Relaxed point defects in Ta2Mg4O9 (P-3c1)

Each is one defect in a periodic cell, named by the atoms that it adds and removes. Nearby atoms may have rearranged, and its site needn't be the most stable one. Unless it was free, the lattice is the bulk crystal's, which may come from another functional.

Br in place of one O atom (BrMg32O71Ta16, charge -1), loosely relaxed in r2SCAN:
120
Lattice="10.3114 0 0 5.1557 8.9299 0 0 0 14.0296" pbc="T T T"
Mg 10.133 3.295 0.005
Mg 5.213 3.01 0.214
Mg 7.667 7.494 0.301
Mg 12.921 7.46 0.269
O 3.38 2.957 1.123
O 8.45 2.965 1.117
O 11.174 4.658 1.128
O 3.484 0.157 1.184
O 6.119 1.445 1.183
Br 11.173 1.547 1.15
O 6.032 4.571 1.191
O 3.537 5.86 1.189
O 8.72 5.902 1.168
O 11.069 7.386 1.175
O 8.474 0.087 1.331
O 5.923 7.263 1.316
Ta 5.189 0.003 2.006
Ta 12.871 4.436 1.988
Ta 7.756 4.488 2.01
Ta 15.264 8.626 2.424
Mg 7.722 1.489 2.673
Mg 5.179 5.783 2.672
Mg 10.318 5.955 2.671
Mg 2.673 1.438 2.852
O 4.477 1.297 3.534
O 1.832 3.146 3.505
O 6.995 3.171 3.504
O 4.055 4.372 3.502
O 9.244 4.445 3.501
O 7.012 5.73 3.522
O 12.125 5.714 3.519
O 9.56 7.639 3.509
O 11.799 8.894 3.53
O 9.464 1.332 3.585
O 6.714 8.901 3.552
O 4.303 7.239 3.677
Mg 10.32 2.921 4.38
Mg 5.187 2.964 4.378
Mg 7.727 7.418 4.391
Mg 12.819 7.379 4.438
Ta 2.579 4.428 5.015
Ta 7.749 4.451 5.018
Ta 10.326 8.915 5.03
Ta 15.426 8.867 4.994
O 5.911 1.54 5.849
O 11.066 1.576 5.832
O 3.559 3.009 5.834
O 6.022 4.318 5.826
O 11.172 4.321 5.834
O 8.516 5.989 5.837
O 6.196 7.44 5.85
O 11.254 7.468 5.847
O 8.616 8.798 5.843
O 13.655 8.75 5.841
O 8.696 3.039 5.854
O 13.598 5.948 5.893
Mg 2.54 1.47 6.753
Mg 7.752 1.457 6.766
Mg 10.323 5.928 6.793
Mg 5.17 5.964 6.755
Mg 10.33 2.939 7.206
Mg 5.158 2.978 7.236
Mg 7.72 7.437 7.226
Mg 12.899 7.449 7.25
O 1.74 0.135 8.21
O 6.873 0.13 8.211
O 4.184 1.438 8.192
O 9.335 1.432 8.21
O 1.84 2.926 8.202
O 6.985 2.918 8.195
O 4.312 4.599 8.2
O 9.475 4.587 8.19
O 6.766 5.888 8.2
O 11.918 5.912 8.205
O 4.417 7.375 8.208
O 9.563 7.384 8.207
Ta 0.014 0.006 8.992
Ta 5.147 0.019 8.997
Ta 7.757 4.469 8.986
Ta 12.897 4.481 8.993
Mg 2.585 1.513 9.659
Mg 7.748 1.502 9.665
Mg 5.173 5.978 9.658
Mg 10.314 5.983 9.675
O 3.681 0.038 10.515
O 8.831 0.021 10.517
O 5.923 1.313 10.497
O 11.069 1.32 10.495
O 3.337 3.201 10.507
O 8.478 3.209 10.493
O 6.239 4.491 10.517
O 11.417 4.516 10.491
O 8.457 5.808 10.481
O 13.655 5.793 10.507
O 5.901 7.669 10.525
O 11.073 7.658 10.529
Mg 5.167 2.992 11.333
Mg 10.329 3.023 11.259
Mg 7.739 7.495 11.364
Mg 12.92 7.472 11.363
Ta 5.21 0.015 12
Ta 10.311 0.054 12.023
Ta 7.688 4.53 11.992
Ta 12.924 4.532 12.007
O 9.463 4.517 12.719
O 4.502 1.615 12.787
O 9.527 1.634 12.761
O 6.81 3.076 12.836
O 11.921 3.104 12.758
O 4.322 4.379 12.828
O 6.973 6.067 12.845
O 12.164 6.075 12.829
O 9.335 7.587 12.842
O 12.057 8.819 12.847
O 6.897 8.856 12.81
O 14.521 7.565 12.872
Mg 2.744 1.552 13.626
Mg 10.321 6.083 13.784
Mg 7.765 1.467 13.854
Mg 5.169 6.003 13.865

Br in place of one O atom (BrMg32O71Ta16, atomic moments summing to 0.8 μB), loosely relaxed in r2SCAN:
120
Lattice="10.3114 0 0 5.1557 8.9299 0 0 0 14.0296" pbc="T T T"
Mg 5.211 3 0.213
Mg 12.895 7.429 0.23
Mg 7.69 7.485 0.261
O 8.447 2.941 1.125
O 3.375 2.954 1.117
O 11.173 4.647 1.131
O 3.469 0.147 1.193
O 6.127 1.428 1.183
Br 11.174 1.561 1.171
O 6.028 4.578 1.189
O 3.543 5.867 1.207
O 8.711 5.893 1.162
O 11.064 7.379 1.172
O 8.5 0.062 1.297
O 5.908 7.293 1.277
Ta 2.559 4.427 1.987
Ta 7.757 4.477 2.003
Ta 10.335 8.923 2.002
Ta 15.235 8.576 2.343
Mg 7.708 1.484 2.674
Mg 5.173 5.748 2.685
Mg 10.319 5.948 2.664
Mg 2.66 1.409 2.873
O 4.471 1.285 3.533
O 1.826 3.128 3.509
O 6.991 3.162 3.503
O 4.048 4.362 3.509
O 9.238 4.435 3.49
O 7.002 5.724 3.517
O 12.125 5.703 3.52
O 9.556 7.629 3.505
O 6.65 8.86 3.548
O 11.804 8.884 3.525
O 9.475 1.253 3.58
O 4.318 7.285 3.66
Mg 10.304 2.925 4.355
Mg 5.18 2.95 4.381
Mg 7.732 7.397 4.381
Mg 12.815 7.367 4.433
Ta 2.573 4.42 5.018
Ta 7.741 4.437 5.015
Ta 5.138 8.885 5.041
Ta 10.32 8.905 5.026
O 5.909 1.527 5.845
O 11.063 1.535 5.843
O 3.553 2.998 5.833
O 8.703 3.015 5.831
O 6.019 4.311 5.824
O 11.164 4.298 5.829
O 8.498 5.985 5.828
O 11.264 7.468 5.844
O 8.597 8.788 5.826
O 13.602 5.951 5.878
O 6.159 7.455 5.859
O 13.703 8.746 5.854
Mg 2.568 1.467 6.785
Mg 7.74 1.458 6.782
Mg 5.158 5.94 6.777
Mg 10.318 5.922 6.786
Mg 10.32 2.949 7.224
Mg 5.157 2.969 7.242
Mg 7.725 7.427 7.238
Mg 12.893 7.432 7.264
O 1.732 0.124 8.204
O 6.875 0.123 8.203
O 4.182 1.427 8.188
O 9.339 1.422 8.201
O 1.835 2.911 8.196
O 6.986 2.909 8.187
O 4.307 4.59 8.195
O 9.464 4.584 8.181
O 6.757 5.883 8.192
O 11.913 5.895 8.195
O 4.414 7.371 8.207
O 9.564 7.377 8.195
Ta 5.15 0.008 8.996
Ta 2.58 4.469 8.994
Ta 7.748 4.464 8.984
Ta 5.165 8.928 9.005
Mg 2.583 1.502 9.668
Mg 7.745 1.497 9.668
Mg 5.166 5.97 9.664
Mg 10.308 5.972 9.671
O 3.678 0.027 10.511
O 8.828 0.015 10.518
O 5.919 1.303 10.495
O 11.065 1.308 10.498
O 3.331 3.19 10.507
O 8.473 3.203 10.49
O 6.234 4.482 10.511
O 11.411 4.502 10.487
O 8.451 5.801 10.473
O 13.647 5.781 10.503
O 11.068 7.648 10.521
O 5.894 7.66 10.529
Mg 5.163 2.984 11.33
Mg 10.321 3.012 11.255
Mg 12.914 7.461 11.349
Mg 7.735 7.487 11.353
Ta 5.203 0.007 11.994
Ta 10.307 0.044 12.026
Ta 7.684 4.525 11.984
Ta 12.914 4.517 12
O 9.457 4.51 12.715
O 4.503 1.604 12.79
O 9.524 1.623 12.77
O 6.804 3.073 12.836
O 11.91 3.094 12.763
O 4.312 4.366 12.827
O 6.968 6.062 12.84
O 12.157 6.061 12.826
O 9.326 7.579 12.842
O 12.053 8.806 12.842
O 6.89 8.852 12.818
O 14.516 7.551 12.872
Mg 2.74 1.551 13.621
Mg 7.746 1.472 13.821
Mg 5.158 5.976 13.834
Mg 10.315 6.072 13.772
Mg 10.129 3.287 14.026

Br in place of one O atom (BrMg32O71Ta16, charge +1), loosely relaxed in r2SCAN:
120
Lattice="10.3114 0 0 5.1557 8.9299 0 0 0 14.0296" pbc="T T T"
Mg 5.203 2.996 0.22
Mg 12.869 7.403 0.184
Mg 7.723 7.479 0.221
O 3.367 2.944 1.149
O 8.447 2.923 1.134
O 11.177 4.641 1.136
O 8.514 0.042 1.233
O 3.451 0.144 1.21
O 6.137 1.418 1.187
Br 11.159 1.578 1.217
O 6.025 4.591 1.191
O 3.556 5.89 1.226
O 8.709 5.889 1.158
O 5.906 7.319 1.209
O 11.061 7.376 1.166
Ta 12.87 4.438 1.993
Ta 7.759 4.471 1.993
Ta 10.332 8.916 1.998
Ta 15.209 8.529 2.218
Mg 7.701 1.483 2.681
Mg 5.178 5.721 2.703
Mg 10.32 5.95 2.662
Mg 2.666 1.41 2.868
O 4.471 1.28 3.536
O 1.825 3.128 3.524
O 6.994 3.163 3.505
O 4.047 4.369 3.523
O 9.237 4.433 3.481
O 7 5.728 3.512
O 12.136 5.711 3.518
O 9.555 7.63 3.504
O 11.811 8.881 3.518
O 9.491 1.138 3.589
O 4.354 7.389 3.622
O 6.561 8.831 3.552
Mg 10.294 2.939 4.336
Mg 5.179 2.948 4.388
Mg 7.735 7.393 4.37
Mg 12.827 7.377 4.434
Ta 2.575 4.425 5.032
Ta 7.742 4.436 5.018
Ta 10.317 8.908 5.029
Ta 0.024 0.005 5.133
O 5.912 1.526 5.843
O 3.556 3.006 5.842
O 8.717 3.003 5.811
O 6.023 4.315 5.825
O 11.162 4.3 5.83
O 8.489 5.993 5.822
O 11.281 7.48 5.841
O 8.582 8.792 5.815
O 11.085 1.546 5.876
O 13.615 5.972 5.86
O 6.131 7.47 5.865
O 13.752 8.757 5.868
Mg 2.609 1.479 6.825
Mg 7.735 1.472 6.799
Mg 5.15 5.929 6.798
Mg 10.319 5.934 6.785
Mg 5.164 2.971 7.254
Mg 10.319 2.98 7.253
Mg 7.737 7.427 7.253
Mg 12.894 7.427 7.278
O 1.728 0.124 8.2
O 6.884 0.126 8.201
O 4.19 1.429 8.195
O 9.35 1.425 8.196
O 1.838 2.909 8.201
O 6.992 2.913 8.184
O 4.306 4.591 8.196
O 9.457 4.597 8.178
O 6.754 5.888 8.186
O 11.915 5.889 8.193
O 4.415 7.377 8.21
O 9.572 7.383 8.187
Ta 0.01 0.001 9.019
Ta 5.16 0.006 8.999
Ta 2.582 4.47 8.999
Ta 7.743 4.472 8.986
Mg 2.586 1.501 9.681
Mg 7.744 1.502 9.673
Mg 5.162 5.971 9.672
Mg 10.307 5.969 9.672
O 3.679 0.025 10.511
O 8.826 0.02 10.521
O 0.756 1.306 10.506
O 5.919 1.304 10.499
O 3.329 3.187 10.515
O 8.472 3.204 10.488
O 6.231 4.482 10.509
O 11.408 4.495 10.488
O 3.334 5.775 10.505
O 8.448 5.802 10.469
O 11.067 7.646 10.515
O 5.894 7.66 10.533
Mg 5.161 2.983 11.335
Mg 10.314 3.008 11.255
Mg 7.735 7.486 11.344
Mg 12.91 7.456 11.335
Ta 5.197 0.009 11.991
Ta 10.305 0.04 12.028
Ta 7.683 4.525 11.978
Ta 12.904 4.502 11.999
O 9.453 4.506 12.714
O 4.499 1.597 12.803
O 9.523 1.618 12.781
O 6.795 3.08 12.838
O 11.903 3.085 12.78
O 4.298 4.352 12.838
O 6.968 6.063 12.833
O 12.148 6.051 12.821
O 9.324 7.575 12.84
O 12.05 8.8 12.834
O 6.884 8.855 12.833
O 14.512 7.541 12.867
Mg 2.731 1.547 13.628
Mg 7.726 1.484 13.788
Mg 5.153 5.951 13.796
Mg 10.311 6.064 13.761
Mg 10.125 3.283 14.016

Br in place of one O atom (BrMg32O71Ta16, charge +1), relaxed in HSE06:
120
Lattice="10.3114 0 0 5.1557 8.9299 0 0 0 14.0296" pbc="T T T"
Mg 5.203 2.997 0.222
Mg 12.869 7.403 0.184
Mg 7.725 7.482 0.221
O 8.447 2.929 1.14
O 3.363 2.956 1.144
O 11.184 4.643 1.141
O 8.525 0.039 1.238
O 3.459 0.146 1.214
O 6.135 1.412 1.19
Br 11.164 1.578 1.222
O 6.035 4.59 1.196
O 3.551 5.881 1.23
O 8.704 5.884 1.163
O 5.903 7.323 1.21
O 11.057 7.384 1.17
Ta 12.871 4.438 1.994
Ta 7.762 4.47 1.997
Ta 10.331 8.919 2.001
Ta 15.213 8.531 2.216
Mg 7.701 1.481 2.687
Mg 5.178 5.72 2.706
Mg 10.321 5.95 2.666
Mg 2.663 1.404 2.888
O 4.472 1.275 3.535
O 1.828 3.133 3.519
O 6.999 3.169 3.503
O 4.039 4.371 3.52
O 9.229 4.434 3.484
O 7.004 5.72 3.511
O 12.14 5.703 3.518
O 9.56 7.638 3.504
O 6.554 8.828 3.548
O 11.8 8.882 3.519
O 9.5 1.131 3.58
O 4.35 7.393 3.619
Mg 10.295 2.942 4.332
Mg 5.179 2.949 4.383
Mg 7.736 7.392 4.366
Mg 12.821 7.376 4.431
Ta 2.572 4.423 5.025
Ta 7.741 4.434 5.014
Ta 10.315 8.907 5.025
Ta 0.023 0.005 5.123
O 5.908 1.518 5.838
O 3.551 3.012 5.837
O 8.714 3.01 5.806
O 6.032 4.314 5.821
O 11.169 4.299 5.826
O 8.484 5.985 5.817
O 11.274 7.485 5.839
O 8.589 8.791 5.811
O 11.082 1.536 5.87
O 13.611 5.964 5.854
O 6.125 7.476 5.86
O 13.759 8.756 5.863
Mg 2.609 1.479 6.826
Mg 7.734 1.473 6.799
Mg 5.15 5.928 6.798
Mg 10.317 5.932 6.785
Mg 5.164 2.972 7.254
Mg 10.318 2.979 7.254
Mg 7.736 7.427 7.255
Mg 12.894 7.427 7.279
O 1.72 0.124 8.202
O 6.875 0.126 8.203
O 4.195 1.423 8.198
O 9.354 1.418 8.199
O 1.841 2.917 8.205
O 6.996 2.921 8.188
O 4.297 4.591 8.198
O 9.449 4.596 8.183
O 6.758 5.881 8.19
O 11.918 5.882 8.195
O 4.419 7.384 8.213
O 9.575 7.39 8.192
Ta 0.011 0.002 9.021
Ta 5.161 0.006 9.002
Ta 2.582 4.47 9.003
Ta 7.743 4.471 8.991
Mg 2.586 1.502 9.686
Mg 7.744 1.502 9.678
Mg 5.162 5.971 9.676
Mg 10.307 5.968 9.678
O 3.688 0.025 10.512
O 8.836 0.02 10.52
O 0.751 1.298 10.509
O 5.915 1.295 10.5
O 3.325 3.195 10.515
O 8.466 3.211 10.494
O 6.239 4.483 10.509
O 11.416 4.496 10.491
O 3.329 5.767 10.506
O 8.446 5.792 10.476
O 5.891 7.667 10.532
O 11.062 7.654 10.516
Mg 5.162 2.984 11.33
Mg 10.314 3.007 11.251
Mg 7.734 7.487 11.34
Mg 12.911 7.458 11.329
Ta 5.198 0.009 11.99
Ta 10.305 0.039 12.024
Ta 7.682 4.525 11.978
Ta 12.904 4.502 11.999
O 9.445 4.506 12.712
O 4.503 1.591 12.8
O 9.532 1.608 12.783
O 6.797 3.088 12.838
O 11.906 3.091 12.778
O 4.292 4.354 12.832
O 12.152 6.047 12.818
O 6.97 6.057 12.832
O 9.329 7.583 12.837
O 12.044 8.802 12.832
O 6.874 8.857 12.83
O 14.517 7.548 12.861
Mg 2.736 1.549 13.622
Mg 7.727 1.486 13.786
Mg 5.151 5.952 13.795
Mg 10.311 6.065 13.76
Mg 10.123 3.289 14.013

Br in place of one O atom (BrMg32O71Ta16, atomic moments summing to 0.8 μB), loosely relaxed in HSE06:
120
Lattice="10.3114 0 0 5.1557 8.9299 0 0 0 14.0296" pbc="T T T"
Mg 5.211 3.001 0.215
Mg 12.896 7.43 0.232
Mg 7.689 7.486 0.263
O 8.447 2.948 1.129
O 3.372 2.961 1.122
O 11.18 4.648 1.136
O 3.476 0.147 1.196
O 6.125 1.421 1.187
Br 11.18 1.558 1.167
O 6.036 4.578 1.194
O 3.537 5.858 1.208
O 8.707 5.888 1.167
O 11.06 7.386 1.174
O 8.506 0.061 1.299
O 5.905 7.295 1.278
Ta 2.559 4.427 1.988
Ta 7.758 4.476 2.005
Ta 10.335 8.923 2.004
Ta 15.238 8.578 2.326
Mg 7.712 1.481 2.678
Mg 5.172 5.752 2.687
Mg 10.318 5.948 2.669
Mg 2.659 1.408 2.881
O 4.472 1.277 3.532
O 1.829 3.133 3.507
O 6.997 3.168 3.502
O 4.04 4.366 3.508
O 9.229 4.435 3.492
O 7.005 5.717 3.517
O 12.13 5.696 3.519
O 9.56 7.638 3.505
O 6.634 8.861 3.546
O 11.795 8.885 3.525
O 9.488 1.238 3.575
O 4.322 7.301 3.657
Mg 10.303 2.922 4.351
Mg 5.18 2.951 4.375
Mg 7.73 7.398 4.376
Mg 12.814 7.367 4.43
Ta 2.572 4.419 5.014
Ta 7.741 4.436 5.012
Ta 5.137 8.884 5.044
Ta 10.319 8.905 5.023
O 5.905 1.52 5.84
O 11.057 1.525 5.841
O 3.547 3.004 5.829
O 8.699 3.02 5.828
O 6.027 4.311 5.821
O 11.171 4.296 5.825
O 8.493 5.978 5.823
O 11.26 7.474 5.84
O 8.603 8.788 5.823
O 13.598 5.944 5.872
O 6.154 7.463 5.858
O 13.712 8.746 5.852
Mg 2.567 1.467 6.785
Mg 7.739 1.458 6.782
Mg 5.158 5.94 6.777
Mg 10.317 5.921 6.785
Mg 10.319 2.948 7.225
Mg 5.156 2.969 7.241
Mg 7.725 7.427 7.239
Mg 12.893 7.431 7.264
O 1.723 0.124 8.209
O 6.867 0.122 8.207
O 4.187 1.421 8.193
O 9.343 1.414 8.206
O 1.838 2.918 8.201
O 6.989 2.917 8.192
O 4.298 4.589 8.199
O 9.455 4.584 8.186
O 6.761 5.875 8.196
O 11.917 5.887 8.199
O 4.418 7.379 8.212
O 9.568 7.384 8.201
Ta 5.15 0.008 8.999
Ta 2.58 4.468 8.997
Ta 7.748 4.463 8.989
Ta 5.165 8.928 9.01
Mg 2.583 1.502 9.673
Mg 7.744 1.497 9.674
Mg 5.165 5.969 9.668
Mg 10.308 5.971 9.677
O 3.688 0.026 10.512
O 8.836 0.015 10.52
O 0.75 1.301 10.502
O 5.915 1.295 10.496
O 3.327 3.198 10.508
O 8.469 3.209 10.494
O 6.242 4.482 10.511
O 11.419 4.502 10.489
O 8.447 5.792 10.478
O 13.642 5.773 10.502
O 5.89 7.666 10.529
O 11.064 7.655 10.521
Mg 5.163 2.984 11.326
Mg 10.321 3.012 11.253
Mg 7.734 7.488 11.35
Mg 12.914 7.461 11.344
Ta 5.204 0.007 11.993
Ta 10.307 0.043 12.024
Ta 7.683 4.525 11.984
Ta 12.914 4.517 12
O 9.449 4.511 12.711
O 4.507 1.597 12.786
O 9.532 1.614 12.77
O 6.806 3.08 12.834
O 11.915 3.1 12.759
O 4.304 4.366 12.823
O 6.971 6.055 12.837
O 12.161 6.057 12.822
O 9.331 7.586 12.837
O 12.046 8.807 12.838
O 6.882 8.853 12.814
O 14.519 7.558 12.866
Mg 2.745 1.552 13.616
Mg 7.748 1.473 13.821
Mg 5.157 5.976 13.835
Mg 10.315 6.073 13.773
Mg 10.127 3.295 14.023

Br in place of one O atom (BrMg32O71Ta16, charge -1), loosely relaxed in HSE06:
120
Lattice="10.3114 0 0 5.1557 8.9299 0 0 0 14.0296" pbc="T T T"
Mg 10.132 3.307 0.005
Mg 5.214 3.011 0.217
Mg 7.661 7.495 0.309
Mg 12.922 7.464 0.274
Br 11.179 1.546 1.143
O 3.375 2.963 1.126
O 8.452 2.97 1.123
O 11.181 4.66 1.136
O 3.489 0.159 1.187
O 6.116 1.439 1.188
O 6.04 4.57 1.197
O 3.531 5.853 1.192
O 8.715 5.897 1.173
O 11.064 7.394 1.179
O 8.483 0.087 1.337
O 5.916 7.267 1.322
Ta 5.188 0.005 2.006
Ta 2.562 4.436 1.988
Ta 7.758 4.487 2.011
Ta 15.266 8.629 2.419
Mg 7.726 1.486 2.677
Mg 5.179 5.786 2.675
Mg 10.317 5.956 2.677
Mg 2.671 1.436 2.862
O 4.478 1.29 3.533
O 1.834 3.151 3.501
O 7.001 3.177 3.503
O 4.045 4.375 3.502
O 9.235 4.444 3.501
O 7.016 5.723 3.522
O 12.13 5.706 3.517
O 9.562 7.648 3.507
O 6.699 8.901 3.547
O 11.79 8.895 3.528
O 9.478 1.319 3.576
O 4.306 7.25 3.676
Mg 10.32 2.916 4.377
Mg 5.187 2.965 4.372
Mg 7.723 7.42 4.386
Mg 12.818 7.379 4.435
Ta 2.576 4.427 5.013
Ta 7.75 4.451 5.016
Ta 10.324 8.914 5.027
Ta 15.422 8.86 4.973
O 5.907 1.532 5.844
O 11.056 1.559 5.828
O 3.553 3.013 5.828
O 8.691 3.042 5.849
O 6.03 4.318 5.821
O 11.179 4.318 5.829
O 8.511 5.983 5.831
O 6.19 7.452 5.848
O 11.25 7.473 5.843
O 13.667 8.749 5.839
O 8.621 8.799 5.839
O 13.595 5.94 5.887
Mg 2.534 1.469 6.749
Mg 7.752 1.453 6.764
Mg 10.322 5.926 6.79
Mg 5.173 5.966 6.752
Mg 10.329 2.933 7.203
Mg 5.158 2.978 7.234
Mg 7.717 7.437 7.224
Mg 12.9 7.449 7.248
O 1.73 0.135 8.215
O 6.865 0.13 8.214
O 4.187 1.431 8.193
O 9.339 1.421 8.214
O 1.842 2.933 8.205
O 6.989 2.925 8.199
O 4.304 4.6 8.201
O 9.467 4.585 8.193
O 6.771 5.88 8.204
O 11.923 5.905 8.207
O 4.423 7.385 8.212
O 9.566 7.39 8.21
Ta 0.014 0.005 9.001
Ta 5.147 0.019 8.998
Ta 7.758 4.467 8.99
Ta 12.897 4.481 8.996
Mg 2.586 1.514 9.664
Mg 7.748 1.503 9.67
Mg 5.173 5.977 9.662
Mg 10.313 5.981 9.679
O 3.69 0.037 10.515
O 8.84 0.021 10.52
O 5.918 1.304 10.498
O 11.066 1.312 10.5
O 3.333 3.21 10.509
O 8.474 3.216 10.499
O 6.248 4.491 10.516
O 11.426 4.515 10.494
O 8.453 5.799 10.485
O 13.65 5.786 10.507
O 5.896 7.675 10.528
O 11.068 7.665 10.527
Mg 5.169 2.993 11.329
Mg 10.329 3.022 11.258
Mg 7.739 7.496 11.363
Mg 12.919 7.472 11.359
Ta 5.21 0.014 11.999
Ta 10.311 0.053 12.023
Ta 7.687 4.531 11.993
Ta 12.924 4.534 12.007
O 9.456 4.52 12.715
O 4.508 1.61 12.783
O 9.537 1.626 12.764
O 6.814 3.082 12.835
O 11.925 3.112 12.757
O 4.315 4.381 12.826
O 6.976 6.061 12.844
O 12.169 6.071 12.827
O 9.338 7.596 12.84
O 12.05 8.821 12.844
O 6.888 8.858 12.808
O 14.524 7.572 12.868
Mg 2.751 1.555 13.62
Mg 10.321 6.087 13.785
Mg 7.77 1.465 13.859
Mg 5.168 6.006 13.869
